Relaxed surfaces of Sr2Ir3O8 (C2/m)

Miller indices refer to the conventional cell with roughly a = 11.4 Å, b = 6.5 Å, c = 5.5 Å, beta = 111.0°. A slab's termination, or an adsorbate's site, needn't be the most stable one. Unless it was free, the lattice is the bulk crystal's, which may come from another functional.

A (100) slab with CO added as an adsorbate (1 C, 12 Ir, 33 O and 8 Sr atoms), relaxed in r2SCAN with the first 26 atoms held:
54
Lattice="1.3635 8.1993 0 -8.3649 0 0 0 0 25.3796" pbc="T T F"
Sr -1.144 1.589 6.915
Sr -4.645 5.689 6.915
O -3.268 3.987 7.612
O -6.769 8.086 7.612
O -0.405 3.579 7.719
O -3.905 7.678 7.719
O -3.163 1.186 7.843
O -5.943 2.265 7.814
O -6.664 5.286 7.843
O -1.078 6.365 7.814
Ir -6.559 0.531 8.733
Ir -1.695 4.63 8.733
Ir -4.142 2.635 8.766
Ir -7.115 3.635 8.8
Ir 0.722 6.734 8.766
Ir -2.251 7.734 8.8
O -7.625 1.937 9.738
O -2.761 6.037 9.738
O -4.819 0.968 9.761
O -2.466 3.16 9.779
O -5.392 3.747 9.826
O 0.046 5.068 9.761
O -5.966 7.259 9.779
O -0.527 7.846 9.826
Sr -1.244 1.594 11.163
Sr -4.745 5.693 11.163
Sr -5.939 2.067 11.719
Sr -1.042 6.127 11.729
O -4.713 0.517 13.107
O -7.921 1.649 13.121
O -2.334 2.7 13.104
O -5.233 4.002 13.06
O 0.239 4.531 13.056
O -3.035 5.84 13.131
O -5.854 6.762 13.136
O -0.428 8.087 13.056
Ir -3.025 1.031 14.104
Ir -0.57 3.089 14.119
Ir -3.509 4.133 14.076
Ir -6.507 5.08 14.126
Ir -4.108 7.24 14.146
Ir 1.293 8.176 14.09
O -1.229 1.378 15.05
O -3.962 2.491 15.042
O 0.822 6.511 15.039
O -1.819 4.201 15.113
O -4.695 5.498 15.076
O -6.783 0.068 15.167
O -7.33 3.652 15.212
O -2.552 7.905 15.274
Sr -1.225 6.19 16.05
Sr -5.932 2.011 16.057
C -3.963 5.031 17.159
O -4.715 4.256 17.538

A (100) slab (12 Ir, 32 O and 8 Sr atoms), relaxed in r2SCAN with the first 26 atoms held:
52
Lattice="1.3635 8.1993 0 -8.3649 0 0 0 0 25.3796" pbc="T T F"
Sr -1.144 1.589 6.915
Sr -4.645 5.689 6.915
O -3.268 3.987 7.612
O -6.769 8.086 7.612
O -0.405 3.579 7.719
O -3.905 7.678 7.719
O -3.163 1.186 7.843
O -5.943 2.265 7.814
O -6.664 5.286 7.843
O -1.078 6.365 7.814
Ir -6.559 0.531 8.733
Ir -1.695 4.63 8.733
Ir -4.142 2.635 8.766
Ir -7.115 3.635 8.8
Ir 0.722 6.734 8.766
Ir -2.251 7.734 8.8
O -7.625 1.937 9.738
O -2.761 6.037 9.738
O -4.819 0.968 9.761
O -2.466 3.16 9.779
O -5.392 3.747 9.826
O 0.046 5.068 9.761
O -5.966 7.259 9.779
O -0.527 7.846 9.826
Sr -1.244 1.594 11.163
Sr -4.745 5.693 11.163
Sr -5.932 2.058 11.714
Sr -1.051 6.139 11.72
O -4.717 0.521 13.123
O -7.912 1.687 13.137
O -2.333 2.686 13.121
O -5.248 3.995 13.055
O 0.192 4.561 13.083
O -3.032 5.831 13.142
O -5.846 6.774 13.117
O -0.429 8.093 13.058
Ir -3.026 1.026 14.12
Ir -0.588 3.106 14.143
Ir -3.527 4.127 14.08
Ir -6.51 5.098 14.109
Ir 1.302 8.194 14.079
Ir -4.112 7.228 14.151
O 0.85 6.534 15.025
O -1.221 1.374 15.064
O -3.971 2.488 15.052
O -4.713 5.485 15.062
O -6.785 0.052 15.168
O -7.361 3.72 15.243
O -1.862 4.185 15.151
O -2.563 7.898 15.293
Sr -5.984 2.02 15.963
Sr -1.179 6.192 15.96

A (100) slab with H2O added as an adsorbate (2 H, 12 Ir, 33 O and 8 Sr atoms), relaxed in r2SCAN with the first 26 atoms held:
55
Lattice="1.3635 8.1993 0 -8.3649 0 0 0 0 25.3796" pbc="T T F"
Sr -1.144 1.589 6.915
Sr -4.645 5.689 6.915
O -3.268 3.987 7.612
O -6.769 8.086 7.612
O -0.405 3.579 7.719
O -3.905 7.678 7.719
O -3.163 1.186 7.843
O -5.943 2.265 7.814
O -6.664 5.286 7.843
O -1.078 6.365 7.814
Ir -6.559 0.531 8.733
Ir -1.695 4.63 8.733
Ir -4.142 2.635 8.766
Ir -7.115 3.635 8.8
Ir 0.722 6.734 8.766
Ir -2.251 7.734 8.8
O -7.625 1.937 9.738
O -2.761 6.037 9.738
O -4.819 0.968 9.761
O -2.466 3.16 9.779
O -5.392 3.747 9.826
O 0.046 5.068 9.761
O -5.966 7.259 9.779
O -0.527 7.846 9.826
Sr -1.244 1.594 11.163
Sr -4.745 5.693 11.163
Sr -5.901 2.014 11.74
Sr -1.085 6.17 11.71
O -4.619 0.375 13.025
O -5.328 4.003 13.034
O -7.912 1.753 13.123
O -2.361 2.661 13.107
O -3.054 5.744 13.145
O -5.821 6.79 13.135
O -0.333 8.077 13.06
O 0.107 4.667 13.17
Ir -8.353 0.047 14.089
Ir -2.994 0.962 14.084
Ir -3.595 4.054 14.06
Ir -6.541 5.129 14.13
Ir -4.064 7.189 14.139
Ir -0.63 3.128 14.155
O -4.074 2.365 14.957
O -6.656 0.148 15.116
O -1.21 1.387 15.054
O -4.73 5.454 15.082
O 0.948 6.62 15.091
O -1.979 4.095 15.202
O -2.438 7.755 15.201
O -7.445 3.796 15.299
Sr -1.065 6.049 15.957
Sr -6.032 2.158 16.139
H -4.621 4.708 16.6
H -3.655 3.584 16.877
O -4.432 4.003 17.283

A (100) slab with H2O added as an adsorbate (2 H, 12 Ir, 33 O and 8 Sr atoms), relaxed in r2SCAN with the first 26 atoms held:
55
Lattice="1.3635 8.1993 0 -8.3649 0 0 0 0 25.3796" pbc="T T F"
Sr -1.144 1.589 6.915
Sr -4.645 5.689 6.915
O -3.268 3.987 7.612
O -6.769 8.086 7.612
O -0.405 3.579 7.719
O -3.905 7.678 7.719
O -3.163 1.186 7.843
O -5.943 2.265 7.814
O -6.664 5.286 7.843
O -1.078 6.365 7.814
Ir -6.559 0.531 8.733
Ir -1.695 4.63 8.733
Ir -4.142 2.635 8.766
Ir -7.115 3.635 8.8
Ir 0.722 6.734 8.766
Ir -2.251 7.734 8.8
O -7.625 1.937 9.738
O -2.761 6.037 9.738
O -4.819 0.968 9.761
O -2.466 3.16 9.779
O -5.392 3.747 9.826
O 0.046 5.068 9.761
O -5.966 7.259 9.779
O -0.527 7.846 9.826
Sr -1.244 1.594 11.163
Sr -4.745 5.693 11.163
Sr -5.951 2.079 11.71
Sr -1.025 6.117 11.741
O 0.276 4.484 13.02
O -7.919 1.623 13.129
O -2.317 2.707 13.113
O -5.199 3.988 13.068
O -3.039 5.871 13.112
O -5.855 6.757 13.127
O -0.462 8.1 13.053
O -4.75 0.584 13.167
Ir -3.029 1.055 14.129
Ir -0.549 3.08 14.116
Ir -3.479 4.161 14.069
Ir -6.495 5.066 14.106
Ir -4.118 7.248 14.149
Ir 1.27 8.153 14.083
O 0.793 6.472 14.995
O -1.224 1.37 15.055
O -3.893 2.548 15.109
O -1.765 4.254 15.083
O -4.695 5.498 15.078
O -6.825 0.02 15.183
O -7.29 3.626 15.189
O -2.58 7.936 15.306
Sr -5.901 1.943 15.982
Sr -1.223 6.248 16.13
H -3.993 5.308 16.6
H -3.003 4.208 16.892
O -3.328 5.03 17.293
